Relaxed structures: Fm-3m K2SiF6(110) on Fd-3m Si(110)

1 cell of K2SiF6(110) on 2 of Si(110), with [1-10] along [001]; the film is strained by −2.8% and −2.8% in the plane and +2.8% along its normal. The learned potential PET-MAD placed the film on the substrate, for up to three pairs of terminations. DFT then relaxed up to 6 Å on each side of the interface, with the rest of the substrate held and the rest of the film rigid, and the same atoms of each slab alone.

The interface (42 F, 4 H, 14 K and 55 Si atoms), relaxed in r2SCAN+rVV10:
115
Lattice="0 5.431 0 -7.6806 0 0 0 0 57.6" pbc="T T F"
H -7.673 2.223 6.786
H -3.832 2.223 6.786
H -5.749 4.58 6.786
H -1.909 4.58 6.786
Si -5.753 0.02 8.002
Si -1.913 0.02 8.002
Si -7.672 1.355 8.003
Si -3.832 1.355 8.003
Si -7.675 2.723 9.902
Si -3.835 2.723 9.902
Si -5.754 4.077 9.901
Si -1.914 4.077 9.901
Si -5.758 0.004 11.816
Si -1.918 0.004 11.816
Si -7.677 1.359 11.815
Si -3.836 1.359 11.815
Si -3.84 2.716 13.729
Si 0 2.716 13.729
Si -5.76 4.073 13.729
Si -1.92 4.073 13.729
Si -5.76 0 15.65
Si -1.92 0 15.65
Si -3.84 1.358 15.65
Si 0 1.358 15.65
Si -3.84 2.716 17.57
Si 0 2.716 17.57
Si -5.76 4.073 17.57
Si -1.92 4.073 17.57
Si -5.76 0 19.49
Si -1.92 0 19.49
Si -3.84 1.358 19.49
Si 0 1.358 19.49
Si -3.84 2.716 21.41
Si 0 2.716 21.41
Si -5.76 4.073 21.41
Si -1.92 4.073 21.41
Si -5.76 0 23.33
Si -1.92 0 23.33
Si -3.84 1.358 23.33
Si 0 1.358 23.33
Si -3.851 2.738 25.23
Si -1.917 4.069 25.249
Si -0.009 2.703 25.254
Si -5.777 4.099 25.302
Si -3.802 1.343 27.139
Si -5.804 0.09 27.238
Si -0.062 1.418 27.22
Si -1.935 5.364 27.202
Si -3.625 3.12 28.617
Si -5.806 3.892 28.952
Si -0.098 2.645 29.202
Si -1.787 4.301 29.351
F -5.547 4.614 30.654
F -5.378 2.236 31.321
K -3.241 0.932 31.898
K -7.487 0.894 32.067
F -3.739 3.71 32.138
F -7.061 3.634 32.296
Si -5.395 3.604 32.261
F -5.381 5.081 33.062
F -5.335 2.715 33.667
F -1.604 2.226 33.822
F -1.603 5.268 33.861
F -7.578 1.053 35.018
Si -1.586 1.058 35.046
F -3.269 1.054 35.083
K -7.294 3.778 35.086
K -3.514 3.796 35.117
F -1.562 2.269 36.236
F -1.561 5.311 36.27
F -5.424 2.601 36.756
F -5.41 4.983 36.756
K -7.385 1.071 37.964
K -3.453 1.08 37.967
F -7.105 3.778 37.963
Si -5.418 3.792 37.965
F -3.731 3.804 37.965
F -5.427 2.6 39.172
F -5.41 4.981 39.175
F -1.569 2.267 39.629
F -1.584 5.316 39.628
F -7.572 1.089 40.837
F -3.265 1.063 40.835
Si -1.578 1.076 40.837
K -7.293 3.795 40.839
K -3.544 3.786 40.836
F -1.569 2.266 42.047
F -1.587 5.315 42.044
F -5.424 2.601 42.5
F -5.41 4.983 42.501
K -7.385 1.071 43.708
K -3.453 1.08 43.712
F -7.105 3.778 43.707
Si -5.418 3.792 43.709
F -3.731 3.804 43.71
F -5.427 2.6 44.917
F -5.41 4.981 44.919
F -1.579 2.271 45.46
F -1.576 5.309 45.457
K -7.257 3.788 46.634
K -3.584 3.788 46.634
F -7.571 1.075 46.658
F -3.268 1.073 46.654
Si -1.579 1.074 46.652
F -1.582 2.261 47.868
F -1.58 5.315 47.865
F -5.421 2.604 48.325
F -5.423 4.973 48.325
K -7.323 1.073 49.487
K -3.526 1.072 49.49
F -7.122 3.788 49.517
F -3.725 3.788 49.522
Si -5.423 3.789 49.572
F -5.426 2.568 50.71
F -5.425 5.008 50.711

The strained slab of Fm-3m K2SiF6(110) alone (42 F, 14 K and 7 Si atoms), relaxed in r2SCAN+rVV10:
63
Lattice="0 5.431 0 -7.6806 0 0 0 0 33.6" pbc="T T F"
F -5.771 2.295 6.955
F -5.771 4.736 6.956
Si -5.771 3.515 8.09
F -4.073 3.516 8.15
K -7.661 0.8 8.16
K -3.88 0.8 8.161
F -7.468 3.516 8.15
F -5.77 2.327 9.339
F -5.77 4.704 9.338
F -1.928 1.991 9.784
F -1.928 5.04 9.785
F -3.617 0.8 10.994
Si -1.928 0.8 10.996
F -0.238 0.801 10.994
K -7.607 3.516 11.003
K -3.929 3.516 11.001
F -1.928 1.998 12.193
F -1.927 5.036 12.195
F -5.771 2.328 12.718
F -5.757 4.71 12.719
K -3.8 0.806 13.93
K -0.051 0.797 13.927
F -7.452 3.505 13.926
Si -5.765 3.518 13.928
F -4.078 3.531 13.928
F -5.774 2.326 15.135
F -5.757 4.708 15.138
F -1.917 1.994 15.591
F -1.931 5.043 15.591
F -3.612 0.79 16.798
Si -1.925 0.803 16.8
F -0.238 0.816 16.8
K -7.64 3.522 16.802
K -3.891 3.513 16.799
F -1.917 1.993 18.01
F -1.934 5.042 18.007
F -5.771 2.328 18.463
F -5.757 4.71 18.464
K -3.8 0.806 19.675
K -0.051 0.797 19.671
F -7.452 3.505 19.67
Si -5.765 3.518 19.672
F -4.078 3.531 19.672
F -5.774 2.326 20.88
F -5.757 4.708 20.882
F -1.927 1.998 21.423
F -1.923 5.036 21.42
F -3.615 0.8 22.617
Si -1.926 0.801 22.615
F -0.238 0.802 22.621
K -7.604 3.515 22.597
K -3.931 3.515 22.597
F -1.929 1.988 23.831
F -1.927 5.042 23.828
F -5.769 2.331 24.288
F -5.77 4.7 24.288
K -7.67 0.8 25.45
K -3.873 0.799 25.452
F -7.47 3.515 25.48
Si -5.77 3.516 25.535
F -4.072 3.515 25.485
F -5.773 2.295 26.673
F -5.772 4.735 26.674
